Relaxed surfaces of AlZnInGeN4 (I-4)

Miller indices refer to the conventional cell with roughly a = 4.6 Å, c = 8.9 Å. A slab's termination, or an adsorbate's site, needn't be the most stable one. Unless it was free, the lattice is the bulk crystal's, which may come from another functional.

A (110) slab (4 Al, 4 Ge, 4 In, 16 N and 4 Zn atoms), relaxed in r2SCAN with the first 16 atoms held:
32
Lattice="5.5462 0 0 -1.6643 5.2906 0 0 0 26.1001" pbc="T T F"
N 0.938 3.232 10.451
Zn 2.773 0 10.607
Ge -0.832 2.645 10.607
N 4.686 0.781 10.762
N 3.935 3.41 12.126
Al 0 0 12.247
In 1.941 2.645 12.247
N 1.81 0.513 12.368
N 4.543 0.586 13.732
Ge 2.773 0 13.888
Zn -0.832 2.645 13.888
N 1.081 3.426 14.043
N 1.994 0.764 15.407
In 0 0 15.528
Al 1.941 2.645 15.528
N 3.751 3.159 15.649
N 4.525 0.667 7.151
Zn -0.659 2.532 7.503
N 1.052 3.451 7.456
Ge 1.309 5.204 7.569
N 1.955 0.799 8.825
Al 1.938 2.672 8.916
In -1.651 5.275 8.926
N 3.739 3.17 9.097
N 0.942 3.246 17.036
Ge -0.822 2.651 17.184
Zn 1.116 5.284 17.237
N 4.673 0.788 17.363
Al -1.439 5.213 18.587
In 2.063 2.513 18.745
N 3.919 3.424 18.664
N 1.85 0.515 18.988

A (100) slab (10 Al, 10 Ge, 10 In, 40 N and 10 Zn atoms), relaxed in r2SCAN:
80
Lattice="8.9432 0 0 0 9.28 0 0 0 25.8908" pbc="T T F"
N 0.446 2.704 7.539
N 0.446 7.344 7.539
N 8.494 1.849 7.581
N 8.494 6.489 7.581
In 4.351 0.182 8.021
In 4.351 4.822 8.021
Ge 6.512 2.708 8.306
Ge 6.512 7.348 8.306
Zn 2.378 2.1 8.358
Al 8.939 4.615 8.367
Zn 2.378 6.74 8.358
Al 8.939 9.255 8.367
N 5.694 1.404 9.412
N 7.741 3.675 9.394
N 5.694 6.044 9.412
N 7.741 8.315 9.394
N 1.192 0.865 9.462
N 1.192 5.505 9.462
N 3.348 3.435 9.577
N 3.348 8.075 9.577
Al 4.509 2.317 10.567
In 8.93 2.324 10.625
Ge 2.299 4.57 10.629
Al 4.509 6.957 10.567
In 8.93 6.964 10.625
Ge 2.299 9.21 10.629
Zn 6.644 0.101 10.66
Zn 6.644 4.741 10.66
N 3.353 1.169 11.553
N 3.353 5.809 11.553
N 5.623 3.282 11.758
N 1.191 3.646 11.821
N 5.623 7.922 11.758
N 1.191 8.286 11.821
N 7.806 1.145 11.997
N 7.806 5.785 11.997
Al 0.029 0 12.945
In 4.482 0 12.945
Zn 2.283 2.32 12.945
Ge 6.705 2.32 12.945
Al 0.029 4.64 12.945
In 4.482 4.64 12.945
Zn 2.283 6.96 12.945
Ge 6.705 6.96 12.945
N 7.806 3.495 13.894
N 7.806 8.135 13.894
N 1.191 0.994 14.07
N 5.623 1.357 14.133
N 1.191 5.634 14.07
N 5.623 5.997 14.133
N 3.353 3.471 14.338
N 3.353 8.111 14.338
Zn 6.644 4.539 15.231
Zn 6.644 9.179 15.231
Ge 2.299 0.07 15.261
Al 4.509 2.323 15.323
In 8.93 2.316 15.266
Ge 2.299 4.71 15.261
Al 4.509 6.963 15.323
In 8.93 6.956 15.266
N 3.348 1.205 16.314
N 3.348 5.845 16.314
N 1.192 3.775 16.429
N 1.192 8.415 16.429
N 7.741 0.965 16.496
N 5.694 3.236 16.479
N 7.741 5.605 16.496
N 5.694 7.876 16.479
Al 8.939 0.025 17.523
Zn 2.378 2.54 17.533
Al 8.939 4.665 17.523
Zn 2.378 7.18 17.533
Ge 6.512 1.932 17.585
Ge 6.512 6.572 17.585
In 4.351 4.458 17.87
In 4.351 9.098 17.87
N 8.494 2.791 18.31
N 8.494 7.431 18.31
N 0.446 1.936 18.352
N 0.446 6.576 18.352

A (102) slab (7 Al, 7 Ge, 7 In, 28 N and 7 Zn atoms), relaxed in r2SCAN with the first 24 atoms held:
56
Lattice="4.64 0 0 0 12.888 0 0 0 24.2709" pbc="T T F"
N 1.135 4.71 10.39
N 1.356 1.417 10.563
Zn 0 2.984 10.553
Al 0 6.206 10.553
N 0.964 7.825 10.597
Ge 0 9.428 10.553
In 0 12.65 10.553
N 1.185 10.872 10.661
N 3.455 9.483 12
Ge 2.32 1.313 12.163
In 2.32 4.535 12.163
N 3.676 6.19 12.173
Zn 2.32 7.757 12.163
Al 2.32 10.979 12.163
N 3.284 12.599 12.207
N 3.505 2.757 12.271
N 1.135 1.368 13.61
Al 0 2.865 13.773
N 0.964 4.484 13.817
Ge 0 6.087 13.773
In 0 9.309 13.773
N 1.356 10.964 13.783
Zn 0 12.531 13.773
N 1.185 7.531 13.881
N 1.014 8.052 7.162
N 1.379 4.766 7.309
N 0.99 11.163 7.307
N 1.14 1.32 7.456
In 0.137 3.149 7.453
Zn 0.254 6.351 7.48
Al 0.191 9.562 7.55
Ge 0.209 12.698 7.602
In 2.315 7.868 8.824
N 3.422 12.818 8.76
Al 2.322 1.448 8.917
N 3.277 3.048 8.949
Ge 2.311 4.672 8.903
Zn 2.334 11.091 8.9
N 3.502 6.094 9.03
N 3.633 9.57 8.964
N 3.448 6.135 15.255
In 2.33 1.175 15.41
N 3.608 2.872 15.383
Zn 2.322 4.478 15.401
Al 2.308 7.648 15.449
Ge 2.312 10.827 15.434
N 3.306 9.262 15.454
N 3.474 12.307 15.478
Ge 0.204 2.796 16.746
Al 0.167 12.397 16.718
Zn 0.247 9.24 16.804
In 0.178 6.04 16.943
N 1.176 10.952 16.852
N 0.852 1.158 17.016
N 1.334 7.689 17.021
N 1.163 4.208 17.154

A (001) slab (6 Al, 6 Ge, 6 In, 24 N and 6 Zn atoms), relaxed in r2SCAN with the first 20 atoms held:
48
Lattice="4.64 0 0 0 9.28 0 0 0 27.7549" pbc="T T F"
N 3.455 1.356 11.642
N 1.185 3.284 11.642
N 3.455 5.996 11.642
N 1.185 7.924 11.642
In 0 0 12.797
Al 2.32 2.32 12.797
In 0 4.64 12.797
Al 2.32 6.96 12.797
N 1.356 1.185 13.953
N 3.284 3.455 13.953
N 1.356 5.825 13.953
N 3.284 8.095 13.953
Ge 2.32 0 15.033
Zn 0 2.32 15.033
Ge 2.32 4.64 15.033
Zn 0 6.96 15.033
N 3.505 0.964 16.113
N 1.135 3.676 16.113
N 3.505 5.604 16.113
N 1.135 8.316 16.113
N 2.766 0.433 7.543
N 1.874 8.848 7.543
In 1.976 2.624 8.068
In 2.663 6.656 8.068
Al 0 0 8.433
Al 0 4.64 8.471
N 0.924 1.205 9.469
N 3.593 3.466 9.451
N 1.047 5.814 9.451
N 3.715 8.076 9.469
Zn 2.32 0 10.531
Ge 4.598 2.334 10.557
Zn 2.32 4.64 10.56
Ge 0.042 6.946 10.557
Al 4.622 0.011 17.274
In 2.34 2.309 17.268
Al 0.001 4.656 17.272
In 2.332 6.946 17.259
N 0.982 5.776 18.437
N 3.648 8.172 18.434
N 0.966 1.151 18.451
N 3.674 3.514 18.45
Zn 2.185 4.492 19.295
Zn 2.015 8.939 19.264
Ge 0.282 2.561 19.58
Ge 0.182 7.148 19.632
N 2.566 4.907 21.359
N 2.548 4.874 22.459

A (001) slab (6 Al, 6 Ge, 6 In, 24 N and 6 Zn atoms), relaxed in r2SCAN with the first 20 atoms held:
48
Lattice="4.64 0 0 0 9.28 0 0 0 27.7549" pbc="T T F"
N 3.455 1.356 11.642
N 1.185 3.284 11.642
N 3.455 5.996 11.642
N 1.185 7.924 11.642
In 0 0 12.797
Al 2.32 2.32 12.797
In 0 4.64 12.797
Al 2.32 6.96 12.797
N 1.356 1.185 13.953
N 3.284 3.455 13.953
N 1.356 5.825 13.953
N 3.284 8.095 13.953
Ge 2.32 0 15.033
Zn 0 2.32 15.033
Ge 2.32 4.64 15.033
Zn 0 6.96 15.033
N 3.505 0.964 16.113
N 1.135 3.676 16.113
N 3.505 5.604 16.113
N 1.135 8.316 16.113
N 2.764 0.432 7.543
N 1.876 8.848 7.542
In 1.975 2.629 8.071
In 2.664 6.651 8.071
Al 0 0 8.436
Al 0 4.64 8.472
N 0.925 1.205 9.468
N 3.593 3.465 9.45
N 1.047 5.815 9.45
N 3.715 8.075 9.468
Zn 2.32 0 10.537
Ge 4.598 2.334 10.559
Zn 2.32 4.64 10.564
Ge 0.042 6.946 10.559
In 2.32 6.955 17.226
In 2.311 2.321 17.305
Al 0.041 4.64 17.282
Al 4.597 9.274 17.271
N 1.061 5.725 18.43
N 3.581 8.196 18.43
N 0.938 1.128 18.475
N 3.704 3.51 18.486
Zn 2.742 5.098 19.418
Zn 1.866 8.779 19.386
Ge 4.533 2.226 19.621
Ge 4.631 6.951 19.598
N 2.086 4.396 21.498
N 2.019 4.443 22.592
